Relaxed structures: P-62m Pd2Si(10-10) on P63/mcm Y5Ge3(10-10)

5 cells of Pd2Si(10-10) on 2 of Y5Ge3(10-10), with [1-210] along [0001]; the film is strained by −0.8% and −2.9% in the plane and +2.7% along its normal. The learned potential PET-MAD placed the film on the substrate, for up to three pairs of terminations. DFT then relaxed up to 6 Å on each side of the interface, with the rest of the substrate held and the rest of the film rigid, and the same atoms of each slab alone.

The interface (24 Ge, 90 Pd, 45 Si and 40 Y atoms), relaxed in r2SCAN+rVV10:
199
Lattice="6.4154 0 0 0 16.9468 0 0 0 44.8" pbc="T T F"
Y 1.588 2.394 7.296
Y 4.815 6.081 7.301
Y 1.588 10.867 7.296
Y 4.815 14.554 7.301
Ge 4.81 3.244 7.504
Ge 1.603 5.221 7.509
Ge 4.81 11.718 7.504
Ge 1.603 13.694 7.509
Y 4.808 1.028 9.134
Y 1.602 7.441 9.139
Y 4.808 9.502 9.134
Y 1.602 15.914 9.139
Y 0.001 4.231 9.857
Y 3.21 4.238 9.854
Y 0.001 12.705 9.857
Y 3.21 12.711 9.854
Ge 1.612 1.65 10.149
Ge 1.612 10.124 10.149
Ge 4.816 6.821 10.152
Ge 4.816 15.295 10.152
Ge 4.813 2.555 11.827
Ge 1.607 5.917 11.828
Ge 4.813 11.028 11.827
Ge 1.607 14.39 11.828
Y 0 0 12.251
Y 3.208 0 12.251
Y 0 8.473 12.251
Y 3.208 8.473 12.251
Y 1.604 3.208 12.915
Y 4.811 5.266 12.915
Y 1.604 11.681 12.915
Y 4.811 13.739 12.915
Ge 1.604 0.904 14.697
Y 4.811 2.179 14.697
Y 1.604 6.295 14.697
Ge 4.811 7.57 14.697
Ge 1.604 9.377 14.697
Y 4.811 10.652 14.697
Y 1.604 14.768 14.697
Ge 4.811 16.043 14.697
Y 1.576 3.194 16.474
Y 4.897 5.246 16.469
Y 4.885 13.76 16.504
Y 1.673 11.676 16.55
Y 6.403 0.088 17.09
Y 3.175 8.4 17.091
Y 6.384 8.59 17.181
Y 3.213 16.927 17.195
Ge 1.486 5.859 17.504
Ge 4.885 2.542 17.6
Ge 4.67 11.095 17.588
Ge 1.453 14.387 17.599
Ge 4.859 6.801 18.979
Ge 4.905 15.4 19.027
Ge 1.618 1.668 19.064
Ge 1.63 10.075 19.276
Y 3.222 4.12 19.353
Y 6.4 12.509 19.714
Y 3.214 13.117 19.673
Y 0.012 4.035 19.946
Y 1.462 7.207 20.061
Y 4.542 9.604 20.159
Y 1.302 16.016 20.18
Y 4.567 0.855 20.809
Si 4.417 6.095 21.294
Si 5.23 14.96 21.547
Pd 2.016 1.894 21.562
Pd 2.063 11.401 21.57
Pd 2.242 5.108 21.883
Pd 2.06 8.779 22.001
Pd 2.985 15.109 21.991
Si 4.207 3.542 22.06
Si 4.51 11.999 22.146
Pd 0.473 13.544 22.43
Si 4.317 8.185 22.547
Pd 6.105 10.077 22.536
Pd 6.414 6.798 22.572
Pd 0.285 16.748 22.662
Pd 0.097 3.513 22.761
Pd 2.875 0.09 23.807
Pd 3.366 10.265 23.84
Pd 2.96 13.211 23.782
Pd 2.784 3.331 23.925
Si 1.094 1.633 24.026
Pd 2.828 6.877 23.978
Si 1.268 11.525 23.998
Si 1.295 15.105 24.149
Si 1.077 5.186 24.188
Si 1.161 8.659 24.205
Pd 5.11 1.679 24.28
Pd 5.17 15.103 24.298
Pd 5.032 5.127 24.422
Pd 5.404 12.03 24.43
Pd 5.251 8.392 24.669
Pd 0.417 3.367 25.897
Pd 0.422 16.895 25.87
Si 4.42 16.94 25.875
Si 4.385 3.339 25.974
Si 4.444 10.232 26.049
Si 4.422 13.552 26.023
Pd 2.751 15.247 26.025
Pd 2.659 1.656 26.09
Pd 2.67 5.035 26.089
Pd 0.491 6.732 26.089
Si 4.331 6.742 26.099
Pd 2.689 8.562 26.093
Pd 0.463 10.212 26.061
Pd 2.684 11.84 26.085
Pd 0.525 13.62 26.125
Pd 5.238 1.693 27.576
Pd 5.238 5.082 27.576
Pd 5.238 8.472 27.576
Pd 5.238 11.861 27.576
Pd 5.238 15.251 27.576
Si 1.189 1.694 27.954
Si 1.189 5.083 27.954
Si 1.189 8.473 27.954
Si 1.189 11.862 27.954
Si 1.189 15.252 27.954
Pd 3.097 0 28.282
Pd 3.097 3.389 28.282
Pd 3.097 6.779 28.282
Pd 3.097 10.168 28.282
Pd 3.097 13.557 28.282
Pd 6.302 0 29.54
Pd 6.302 3.389 29.54
Pd 6.302 6.779 29.54
Pd 6.302 10.168 29.54
Pd 6.302 13.557 29.54
Si 4.397 1.693 29.869
Si 4.397 5.082 29.869
Si 4.397 8.472 29.869
Si 4.397 11.861 29.869
Si 4.397 15.25 29.869
Pd 2.029 1.693 30.243
Pd 2.029 5.083 30.243
Pd 2.029 8.472 30.243
Pd 2.029 11.861 30.243
Pd 2.029 15.251 30.243
Pd 5.898 1.688 31.786
Si 1.194 3.386 31.785
Pd 3.695 3.378 31.783
Pd 5.898 5.077 31.786
Si 1.194 6.776 31.785
Pd 3.695 6.767 31.783
Pd 5.898 8.467 31.786
Si 1.194 10.165 31.785
Pd 3.695 10.156 31.783
Pd 5.898 11.856 31.786
Pd 3.695 13.546 31.783
Si 1.194 13.555 31.785
Pd 5.898 15.245 31.786
Si 1.194 16.944 31.785
Pd 3.695 16.935 31.783
Pd 2.025 1.689 33.329
Pd 2.025 5.079 33.329
Pd 2.025 8.468 33.329
Pd 2.025 11.857 33.329
Pd 2.025 15.247 33.329
Si 4.399 1.693 33.678
Si 4.399 5.082 33.678
Si 4.399 8.472 33.678
Si 4.399 11.861 33.678
Si 4.399 15.25 33.678
Pd 6.289 3.384 33.993
Pd 6.289 6.773 33.993
Pd 6.289 10.162 33.993
Pd 6.289 13.552 33.993
Pd 6.289 16.941 33.993
Pd 3.127 3.383 35.258
Pd 3.127 6.772 35.258
Pd 3.127 10.162 35.258
Pd 3.127 13.551 35.258
Pd 3.127 16.941 35.258
Si 1.26 1.692 35.636
Si 1.26 5.081 35.636
Si 1.26 8.471 35.636
Si 1.26 11.86 35.636
Si 1.26 15.249 35.636
Pd 5.267 1.689 35.949
Pd 5.267 5.079 35.949
Pd 5.267 8.468 35.949
Pd 5.267 11.857 35.949
Pd 5.267 15.247 35.949
Pd 0.605 3.385 37.234
Pd 0.605 6.774 37.234
Pd 0.605 10.164 37.234
Pd 0.605 13.553 37.234
Pd 0.605 16.942 37.234
Pd 2.874 1.689 37.544
Si 4.533 3.384 37.477
Pd 2.874 5.079 37.544
Si 4.533 6.773 37.477
Pd 2.874 8.468 37.544
Si 4.533 10.162 37.477
Pd 2.874 11.857 37.544
Si 4.533 13.552 37.477
Pd 2.874 15.247 37.544
Si 4.533 16.941 37.477

The strained slab of P-62m Pd2Si(10-10) alone (90 Pd and 45 Si atoms), relaxed in r2SCAN+rVV10:
135
Lattice="6.4154 0 0 0 16.9468 0 0 0 28.8" pbc="T T F"
Pd 1.952 1.638 6.592
Pd 1.948 5.171 6.592
Pd 1.944 8.398 6.594
Pd 1.952 11.924 6.592
Pd 1.905 15.259 6.606
Si 4.301 1.788 6.983
Si 4.301 5.005 6.988
Si 4.3 8.556 6.988
Si 4.3 11.787 6.982
Si 4.285 15.255 6.977
Pd 6.001 0.051 7.135
Pd 6.146 3.393 7.146
Pd 6.136 10.177 7.144
Pd 6.006 13.516 7.134
Pd 5.994 6.779 7.159
Pd 3.019 3.398 8.51
Pd 3.175 6.784 8.476
Pd 3.025 10.169 8.508
Pd 3.127 13.576 8.485
Pd 3.133 16.938 8.483
Si 1.159 1.665 8.768
Si 1.165 5.126 8.768
Si 1.166 8.447 8.769
Si 1.159 11.901 8.768
Si 1.186 15.259 8.787
Pd 5.236 1.742 9.24
Pd 5.244 5.035 9.239
Pd 5.246 8.53 9.238
Pd 5.236 11.83 9.241
Pd 5.272 15.255 9.224
Pd 0.474 0.012 10.725
Si 4.385 0.004 10.719
Pd 2.663 1.685 10.713
Pd 2.659 5.109 10.714
Pd 0.463 6.783 10.697
Si 4.392 6.783 10.712
Pd 2.659 8.459 10.714
Pd 2.663 11.882 10.713
Pd 0.476 13.555 10.729
Si 4.384 13.563 10.721
Pd 2.666 15.258 10.719
Pd 0.494 3.392 10.781
Si 4.353 3.395 10.753
Pd 0.493 10.176 10.779
Si 4.354 10.172 10.751
Pd 5.212 1.699 12.251
Pd 5.212 5.088 12.251
Pd 5.212 8.478 12.251
Pd 5.212 11.867 12.251
Pd 5.212 15.257 12.251
Si 1.163 1.7 12.629
Si 1.163 5.09 12.629
Si 1.163 8.479 12.629
Si 1.163 11.868 12.629
Si 1.163 15.258 12.629
Pd 3.071 0.006 12.957
Pd 3.071 3.395 12.957
Pd 3.071 6.785 12.957
Pd 3.071 10.174 12.957
Pd 3.071 13.563 12.957
Pd 6.276 0.006 14.215
Pd 6.276 3.395 14.215
Pd 6.276 6.785 14.215
Pd 6.276 10.174 14.215
Pd 6.276 13.563 14.215
Si 4.371 1.699 14.544
Si 4.371 5.088 14.544
Si 4.371 8.478 14.544
Si 4.371 11.867 14.544
Si 4.371 15.256 14.544
Pd 2.003 1.699 14.917
Pd 2.003 5.089 14.917
Pd 2.003 8.478 14.917
Pd 2.003 11.867 14.917
Pd 2.003 15.257 14.917
Si 1.168 0.003 16.46
Pd 5.872 1.694 16.46
Si 1.168 3.392 16.46
Pd 3.669 3.384 16.458
Pd 5.872 5.083 16.46
Si 1.168 6.782 16.46
Pd 3.669 6.773 16.458
Pd 5.872 8.473 16.46
Si 1.168 10.171 16.46
Pd 3.669 10.162 16.458
Pd 5.872 11.862 16.46
Si 1.168 13.56 16.46
Pd 3.669 13.552 16.458
Pd 5.872 15.252 16.46
Pd 3.669 16.941 16.458
Pd 1.998 1.695 18.003
Pd 1.998 5.085 18.003
Pd 1.998 8.474 18.003
Pd 1.998 11.863 18.003
Pd 1.998 15.253 18.003
Si 4.372 1.699 18.353
Si 4.372 5.088 18.353
Si 4.372 8.478 18.353
Si 4.372 11.867 18.353
Si 4.372 15.256 18.353
Pd 6.263 0 18.668
Pd 6.263 3.39 18.668
Pd 6.263 6.779 18.668
Pd 6.263 10.168 18.668
Pd 6.263 13.558 18.668
Pd 3.101 0 19.933
Pd 3.101 3.389 19.933
Pd 3.101 6.779 19.933
Pd 3.101 10.168 19.933
Pd 3.101 13.557 19.933
Si 1.234 1.698 20.311
Si 1.234 5.087 20.311
Si 1.234 8.477 20.311
Si 1.234 11.866 20.311
Si 1.234 15.255 20.311
Pd 5.241 1.695 20.624
Pd 5.241 5.085 20.624
Pd 5.241 8.474 20.624
Pd 5.241 11.863 20.624
Pd 5.241 15.253 20.624
Pd 0.578 0.002 21.909
Pd 0.578 3.391 21.909
Pd 0.578 6.78 21.909
Pd 0.578 10.17 21.909
Pd 0.578 13.559 21.909
Si 4.507 0 22.152
Pd 2.848 1.695 22.219
Si 4.507 3.389 22.152
Pd 2.848 5.085 22.219
Si 4.507 6.779 22.152
Pd 2.848 8.474 22.219
Si 4.507 10.168 22.152
Pd 2.848 11.864 22.219
Si 4.507 13.558 22.152
Pd 2.848 15.253 22.219

The interface (24 Ge, 90 Pd, 45 Si and 40 Y atoms), relaxed in r2SCAN+rVV10:
199
Lattice="6.4154 0 0 0 16.9468 0 0 0 44.8" pbc="T T F"
Y 1.588 2.394 7.215
Y 4.815 6.081 7.219
Y 1.588 10.867 7.215
Y 4.815 14.554 7.219
Ge 4.81 3.244 7.423
Ge 1.603 5.221 7.428
Ge 4.81 11.718 7.423
Ge 1.603 13.694 7.428
Y 4.808 1.028 9.053
Y 1.602 7.441 9.058
Y 4.808 9.502 9.053
Y 1.602 15.914 9.058
Y 0.001 4.231 9.776
Y 3.21 4.238 9.772
Y 0.001 12.705 9.776
Y 3.21 12.711 9.772
Ge 1.612 1.65 10.068
Ge 4.816 6.821 10.07
Ge 1.612 10.124 10.068
Ge 4.816 15.295 10.07
Ge 4.813 2.555 11.746
Ge 1.607 5.917 11.747
Ge 4.813 11.028 11.746
Ge 1.607 14.39 11.747
Y 0 0 12.17
Y 3.208 0 12.17
Y 0 8.473 12.17
Y 3.208 8.473 12.17
Y 1.604 3.208 12.833
Y 4.811 5.266 12.833
Y 1.604 11.681 12.833
Y 4.811 13.739 12.833
Ge 1.604 0.904 14.616
Y 4.811 2.179 14.616
Y 1.604 6.295 14.616
Ge 4.811 7.57 14.616
Ge 1.604 9.377 14.616
Y 4.811 10.652 14.616
Y 1.604 14.768 14.616
Ge 4.811 16.043 14.616
Y 1.542 3.237 16.419
Y 4.702 5.255 16.395
Y 1.492 11.681 16.39
Y 4.763 13.724 16.434
Y 3.242 0.1 17.01
Y 3.229 8.606 17.042
Y 0.006 8.274 17.092
Y 0.01 16.86 17.06
Ge 4.901 2.601 17.515
Ge 1.784 5.926 17.526
Ge 1.671 14.358 17.497
Ge 5.012 10.98 17.551
Ge 1.405 10.084 18.886
Ge 1.531 1.741 18.972
Ge 4.633 6.793 18.983
Ge 4.771 15.348 19.016
Y 3.196 12.438 19.392
Y 6.385 4.524 19.506
Y 3.167 4.097 19.635
Y 6.371 12.856 19.659
Y 1.882 16.038 19.984
Y 5.019 1.137 20.124
Y 1.868 7.466 20.215
Y 5.036 9.3 20.32
Pd 2.236 10.035 21.265
Pd 4.209 14.515 21.444
Pd 1.766 1.85 21.539
Pd 1.882 12.656 21.828
Pd 1.661 5.035 21.905
Pd 4.441 11.684 21.972
Si 6.407 3.325 22.242
Pd 4.016 6.554 22.174
Si 6.35 6.59 22.21
Si 0.232 10.936 22.254
Si 6.391 0.149 22.408
Pd 4.082 3.501 22.383
Pd 1.463 15.211 22.367
Pd 3.95 0.116 22.575
Si 6.086 13.488 22.582
Si 3.302 8.698 23.082
Pd 5.721 8.726 23.113
Pd 1.638 7.088 23.941
Si 3.225 5.228 24.047
Pd 1.592 10.115 24.03
Si 3.242 15.241 24.024
Si 3.31 1.829 24.07
Pd 5.707 1.813 24.125
Pd 1.571 3.385 24.109
Pd 5.791 5.192 24.128
Pd 5.721 15.298 24.129
Pd 1.573 0.209 24.188
Si 3.354 11.819 24.204
Pd 1.573 13.473 24.383
Pd 5.805 11.824 24.477
Pd 4.15 9.804 25.274
Pd 4.143 6.934 25.534
Pd 4.109 0.047 25.598
Pd 4.097 3.53 25.599
Pd 4.091 13.652 25.624
Si 0.071 6.906 25.948
Si 0.048 0.136 26.038
Si 0.065 3.448 26.018
Si 0.053 9.993 26.013
Si 0.003 13.673 26.116
Pd 1.932 5.231 26.241
Pd 2.064 1.78 26.406
Pd 1.988 8.505 26.354
Pd 2.203 11.754 26.426
Pd 1.996 15.349 26.371
Pd 5.164 1.748 27.571
Pd 5.164 5.138 27.571
Pd 5.164 8.527 27.571
Pd 5.164 11.916 27.571
Pd 5.164 15.306 27.571
Si 3.259 0.052 27.9
Si 3.259 3.441 27.9
Si 3.259 6.83 27.9
Si 3.259 10.22 27.9
Si 3.259 13.609 27.9
Pd 0.891 0.052 28.274
Pd 0.891 3.442 28.274
Pd 0.891 6.831 28.274
Pd 0.891 10.22 28.274
Pd 0.891 13.61 28.274
Pd 4.76 0.047 29.817
Si 0.056 1.745 29.816
Pd 2.557 1.737 29.814
Pd 4.76 3.436 29.817
Si 0.056 5.135 29.816
Pd 2.557 5.126 29.814
Pd 4.76 6.826 29.817
Si 0.056 8.524 29.816
Pd 2.557 8.515 29.814
Pd 4.76 10.215 29.817
Si 0.056 11.914 29.816
Pd 2.557 11.905 29.814
Pd 4.76 13.604 29.817
Si 0.056 15.303 29.816
Pd 2.557 15.294 29.814
Pd 0.892 0.052 31.356
Pd 0.892 3.441 31.356
Pd 0.892 6.831 31.356
Pd 0.892 10.22 31.356
Pd 0.892 13.61 31.356
Si 3.259 0.053 31.734
Si 3.259 3.442 31.734
Si 3.259 6.832 31.734
Si 3.259 10.221 31.734
Si 3.259 13.611 31.734
Pd 5.167 1.748 32.062
Pd 5.167 5.137 32.062
Pd 5.167 8.527 32.062
Pd 5.167 11.916 32.062
Pd 5.167 15.306 32.062
Pd 2.014 1.746 33.255
Pd 2.014 5.136 33.255
Pd 2.014 8.525 33.255
Pd 2.014 11.914 33.255
Pd 2.014 15.304 33.255
Si 0.046 0.057 33.612
Si 0.046 3.446 33.612
Si 0.046 6.836 33.612
Si 0.046 10.225 33.612
Si 0.046 13.615 33.612
Pd 4.118 0.053 34.028
Pd 4.118 3.442 34.028
Pd 4.118 6.832 34.028
Pd 4.118 10.221 34.028
Pd 4.118 13.61 34.028
Pd 1.577 0.052 35.441
Pd 1.577 3.441 35.441
Pd 1.577 6.831 35.441
Pd 1.577 10.22 35.441
Pd 1.577 13.61 35.441
Si 3.278 1.747 35.62
Pd 5.733 1.747 35.613
Si 3.278 5.137 35.62
Pd 5.733 5.136 35.613
Si 3.278 8.526 35.62
Pd 5.733 8.526 35.613
Si 3.278 11.915 35.62
Pd 5.733 11.915 35.613
Si 3.278 15.305 35.62
Pd 5.733 15.305 35.613
Pd 4.028 0.053 37.16
Pd 4.028 3.443 37.16
Pd 4.028 6.832 37.16
Pd 4.028 10.221 37.16
Pd 4.028 13.611 37.16
Si 6.414 0.053 37.354
Si 6.414 3.442 37.354
Si 6.414 6.831 37.354
Si 6.414 10.221 37.354
Si 6.414 13.61 37.354
Pd 1.644 1.746 37.638
Pd 1.644 5.136 37.638
Pd 1.644 8.525 37.638
Pd 1.644 11.915 37.638
Pd 1.644 15.304 37.638

The strained slab of P-62m Pd2Si(10-10) alone (90 Pd and 45 Si atoms), relaxed in r2SCAN+rVV10:
135
Lattice="6.4154 0 0 0 16.9468 0 0 0 28.8" pbc="T T F"
Pd 1.595 1.736 6.605
Pd 1.595 5.126 6.605
Pd 1.595 8.515 6.605
Pd 1.595 11.904 6.605
Pd 1.595 15.294 6.605
Si 6.373 0.042 6.854
Si 6.373 3.431 6.854
Si 6.373 6.82 6.854
Si 6.373 10.21 6.854
Si 6.373 13.599 6.854
Pd 3.999 0.042 7.061
Pd 3.999 3.431 7.061
Pd 3.999 6.82 7.061
Pd 3.999 10.21 7.061
Pd 3.999 13.599 7.061
Si 3.242 1.736 8.583
Pd 5.722 1.736 8.586
Si 3.242 5.126 8.583
Pd 5.722 5.126 8.586
Si 3.242 8.515 8.583
Pd 5.722 8.515 8.586
Si 3.242 11.904 8.583
Pd 5.722 11.904 8.586
Si 3.242 15.294 8.583
Pd 5.722 15.294 8.586
Pd 1.541 0.042 8.793
Pd 1.541 3.431 8.793
Pd 1.541 6.82 8.793
Pd 1.541 10.21 8.793
Pd 1.541 13.599 8.793
Pd 4.121 0.042 10.159
Pd 4.121 3.431 10.159
Pd 4.121 6.821 10.159
Pd 4.121 10.21 10.159
Pd 4.121 13.599 10.159
Si 0.035 0.042 10.62
Si 0.035 3.431 10.62
Si 0.035 6.821 10.62
Si 0.035 10.21 10.62
Si 0.035 13.599 10.62
Pd 2.047 1.736 10.974
Pd 2.047 5.125 10.974
Pd 2.047 8.515 10.974
Pd 2.047 11.904 10.974
Pd 2.047 15.294 10.974
Pd 5.151 1.737 12.156
Pd 5.151 5.127 12.156
Pd 5.151 8.516 12.156
Pd 5.151 11.905 12.156
Pd 5.151 15.295 12.156
Si 3.246 0.041 12.484
Si 3.246 3.43 12.484
Si 3.246 6.819 12.484
Si 3.246 10.209 12.484
Si 3.246 13.598 12.484
Pd 0.878 0.041 12.858
Pd 0.878 3.431 12.858
Pd 0.878 6.82 12.858
Pd 0.878 10.209 12.858
Pd 0.878 13.599 12.858
Pd 4.747 0.036 14.401
Si 0.043 1.734 14.4
Pd 2.543 1.726 14.399
Pd 4.747 3.425 14.401
Si 0.043 5.124 14.4
Pd 2.543 5.115 14.399
Pd 4.747 6.815 14.401
Si 0.043 8.513 14.4
Pd 2.543 8.504 14.399
Pd 4.747 10.204 14.401
Si 0.043 11.902 14.4
Pd 2.543 11.894 14.399
Pd 4.747 13.593 14.401
Si 0.043 15.292 14.4
Pd 2.543 15.283 14.399
Pd 0.879 0.041 15.94
Pd 0.879 3.43 15.94
Pd 0.879 6.82 15.94
Pd 0.879 10.209 15.94
Pd 0.879 13.598 15.94
Si 3.245 0.042 16.318
Si 3.245 3.431 16.318
Si 3.245 6.821 16.318
Si 3.245 10.21 16.318
Si 3.245 13.6 16.318
Pd 5.153 1.737 16.646
Pd 5.153 5.126 16.646
Pd 5.153 8.516 16.646
Pd 5.153 11.905 16.646
Pd 5.153 15.294 16.646
Pd 2.001 1.735 17.839
Pd 2.001 5.125 17.839
Pd 2.001 8.514 17.839
Pd 2.001 11.903 17.839
Pd 2.001 15.293 17.839
Si 0.033 0.046 18.196
Si 0.033 3.435 18.196
Si 0.033 6.825 18.196
Si 0.033 10.214 18.196
Si 0.033 13.604 18.196
Pd 4.105 0.042 18.612
Pd 4.105 3.431 18.612
Pd 4.105 6.821 18.612
Pd 4.105 10.21 18.612
Pd 4.105 13.599 18.612
Pd 1.563 0.041 20.025
Pd 1.563 3.43 20.025
Pd 1.563 6.82 20.025
Pd 1.563 10.209 20.025
Pd 1.563 13.598 20.025
Si 3.264 1.736 20.204
Pd 5.72 1.736 20.198
Si 3.264 5.126 20.204
Pd 5.72 5.125 20.198
Si 3.264 8.515 20.204
Pd 5.72 8.515 20.198
Si 3.264 11.904 20.204
Pd 5.72 11.904 20.198
Si 3.264 15.294 20.204
Pd 5.72 15.293 20.198
Pd 4.015 0.042 21.744
Pd 4.015 3.432 21.744
Pd 4.015 6.821 21.744
Pd 4.015 10.21 21.744
Pd 4.015 13.6 21.744
Si 6.401 0.042 21.938
Si 6.401 3.431 21.938
Si 6.401 6.82 21.938
Si 6.401 10.21 21.938
Si 6.401 13.599 21.938
Pd 1.63 1.735 22.222
Pd 1.63 5.125 22.222
Pd 1.63 8.514 22.222
Pd 1.63 11.903 22.222
Pd 1.63 15.293 22.222

The interface (24 Ge, 90 Pd, 45 Si and 40 Y atoms), relaxed in r2SCAN+rVV10:
199
Lattice="6.4154 0 0 0 16.9468 0 0 0 44.8" pbc="T T F"
Ge 4.82 2.413 7.243
Ge 1.617 6.055 7.245
Ge 4.82 10.887 7.243
Ge 1.617 14.528 7.245
Y 3.206 0.006 7.644
Y 3.206 8.479 7.644
Y 6.414 8.466 7.645
Y 6.414 16.939 7.645
Y 1.584 3.263 8.069
Y 4.79 5.208 8.068
Y 1.584 11.736 8.069
Y 4.79 13.682 8.068
Ge 1.603 0.961 10.036
Ge 4.808 7.51 10.035
Ge 1.603 9.434 10.036
Ge 4.808 15.983 10.035
Y 4.806 2.175 10.056
Y 1.598 6.294 10.056
Y 4.806 10.648 10.056
Y 1.598 14.767 10.056
Y 1.599 3.218 11.811
Y 4.81 5.255 11.809
Y 1.599 11.691 11.811
Y 4.81 13.729 11.809
Y 0 0 12.479
Y 3.208 0 12.479
Y 0 8.473 12.479
Y 3.208 8.473 12.479
Ge 4.811 2.57 12.919
Ge 1.604 5.903 12.919
Ge 4.811 11.044 12.919
Ge 1.604 14.377 12.919
Ge 1.604 1.667 14.484
Ge 4.811 6.807 14.484
Ge 1.604 10.14 14.484
Ge 4.811 15.28 14.484
Y 0 4.237 14.925
Y 3.208 4.237 14.925
Y 0 12.71 14.925
Y 3.208 12.71 14.925
Y 4.773 1.037 15.608
Y 1.59 7.438 15.581
Y 4.813 9.508 15.613
Y 1.635 15.895 15.605
Y 1.446 2.045 17.309
Ge 1.53 5.159 17.334
Y 1.59 10.545 17.326
Ge 4.951 3.293 17.358
Y 4.812 6.422 17.35
Ge 4.877 11.773 17.392
Ge 1.477 13.645 17.376
Y 4.921 14.915 17.386
Y 1.623 7.439 19.241
Y 4.805 9.471 19.44
Y 1.432 15.926 19.41
Y 4.792 1.028 19.5
Y 3.19 3.997 19.502
Y 3.239 12.994 19.574
Y 6.387 4.566 19.943
Ge 1.399 1.824 20.024
Ge 2.013 10.232 20.028
Y 0.04 12.421 19.973
Ge 4.336 6.673 20.076
Ge 5.042 15.157 20.236
Pd 2.936 8.595 21.815
Pd 3.046 15.479 21.813
Pd 3.16 1.724 21.861
Pd 2.903 5.283 21.887
Pd 2.885 11.823 21.958
Si 1.363 13.809 22.089
Si 1.33 0.172 22.193
Si 1.324 3.392 22.186
Si 1.221 6.911 22.194
Pd 5.408 0.012 22.337
Pd 5.288 6.904 22.334
Si 1.108 10.193 22.298
Pd 5.285 3.504 22.362
Pd 5.203 10.287 22.368
Pd 5.309 13.673 22.371
Si 4.567 1.759 23.938
Pd 0.58 5.206 23.924
Si 4.516 5.194 23.948
Pd 0.575 12.01 23.919
Pd 0.596 1.772 23.963
Pd 0.532 8.538 23.993
Si 4.512 8.579 23.985
Si 4.493 11.952 23.967
Pd 2.852 13.673 24.049
Si 4.558 15.365 24.026
Pd 2.842 0.098 24.123
Pd 2.838 3.481 24.076
Pd 2.808 6.929 24.129
Pd 0.621 15.327 24.059
Pd 2.772 10.199 24.161
Pd 5.396 0.106 25.535
Pd 5.386 3.487 25.501
Pd 5.374 6.847 25.522
Pd 5.367 10.297 25.522
Pd 5.377 13.63 25.531
Si 1.312 3.488 25.946
Si 1.324 13.632 25.938
Si 1.32 0.098 25.976
Si 1.298 6.849 25.976
Si 1.274 10.274 25.985
Pd 3.292 1.797 26.309
Pd 3.269 5.168 26.294
Pd 3.243 11.967 26.286
Pd 3.289 15.342 26.304
Pd 3.321 8.563 26.355
Pd 6.414 1.789 27.512
Pd 6.414 5.179 27.512
Pd 6.414 8.568 27.512
Pd 6.414 11.957 27.512
Pd 6.414 15.347 27.512
Si 4.509 0.093 27.84
Si 4.509 3.482 27.84
Si 4.509 6.872 27.84
Si 4.509 10.261 27.84
Si 4.509 13.65 27.84
Pd 2.14 0.093 28.214
Pd 2.14 3.483 28.214
Pd 2.14 6.872 28.214
Pd 2.14 10.262 28.214
Pd 2.14 13.651 28.214
Pd 6.009 0.088 29.757
Si 1.306 1.786 29.756
Pd 3.806 1.778 29.754
Pd 6.009 3.478 29.757
Si 1.306 5.176 29.756
Pd 3.806 5.167 29.754
Pd 6.009 6.867 29.757
Si 1.306 8.565 29.756
Pd 3.806 8.557 29.754
Pd 6.009 10.256 29.757
Pd 3.806 11.946 29.754
Si 1.306 11.955 29.756
Pd 6.009 13.646 29.757
Si 1.306 15.344 29.756
Pd 3.806 15.335 29.754
Pd 2.142 0.093 31.296
Pd 2.142 3.482 31.296
Pd 2.142 6.872 31.296
Pd 2.142 10.261 31.296
Pd 2.142 13.651 31.296
Si 4.508 0.094 31.674
Si 4.508 3.484 31.674
Si 4.508 6.873 31.674
Si 4.508 10.262 31.674
Si 4.508 13.652 31.674
Pd 0.001 1.789 32.002
Pd 0.001 5.178 32.002
Pd 0.001 8.568 32.002
Pd 0.001 11.957 32.002
Pd 0.001 15.347 32.002
Pd 3.263 1.787 33.195
Pd 3.263 5.177 33.195
Pd 3.263 8.566 33.195
Pd 3.263 11.955 33.195
Pd 3.263 15.345 33.195
Si 1.296 0.098 33.552
Si 1.296 3.488 33.552
Si 1.296 6.877 33.552
Si 1.296 10.266 33.552
Si 1.296 13.656 33.552
Pd 5.368 0.094 33.968
Pd 5.368 3.483 33.968
Pd 5.368 6.873 33.968
Pd 5.368 10.262 33.968
Pd 5.368 13.651 33.968
Pd 2.826 0.093 35.381
Pd 2.826 3.482 35.381
Pd 2.826 6.872 35.381
Pd 2.826 10.261 35.381
Pd 2.826 13.651 35.381
Pd 0.568 1.788 35.554
Si 4.527 1.788 35.56
Pd 0.568 5.178 35.554
Si 4.527 5.178 35.56
Pd 0.568 8.567 35.554
Si 4.527 8.567 35.56
Pd 0.568 11.956 35.554
Si 4.527 11.957 35.56
Pd 0.568 15.346 35.554
Si 4.527 15.346 35.56
Pd 5.277 0.094 37.1
Pd 5.277 3.484 37.1
Pd 5.277 6.873 37.1
Pd 5.277 10.262 37.1
Pd 5.277 13.652 37.1
Si 1.248 0.094 37.294
Si 1.248 3.483 37.294
Si 1.248 6.872 37.294
Si 1.248 10.262 37.294
Si 1.248 13.651 37.294
Pd 2.893 1.788 37.578
Pd 2.893 5.177 37.578
Pd 2.893 8.566 37.578
Pd 2.893 11.956 37.578
Pd 2.893 15.345 37.578
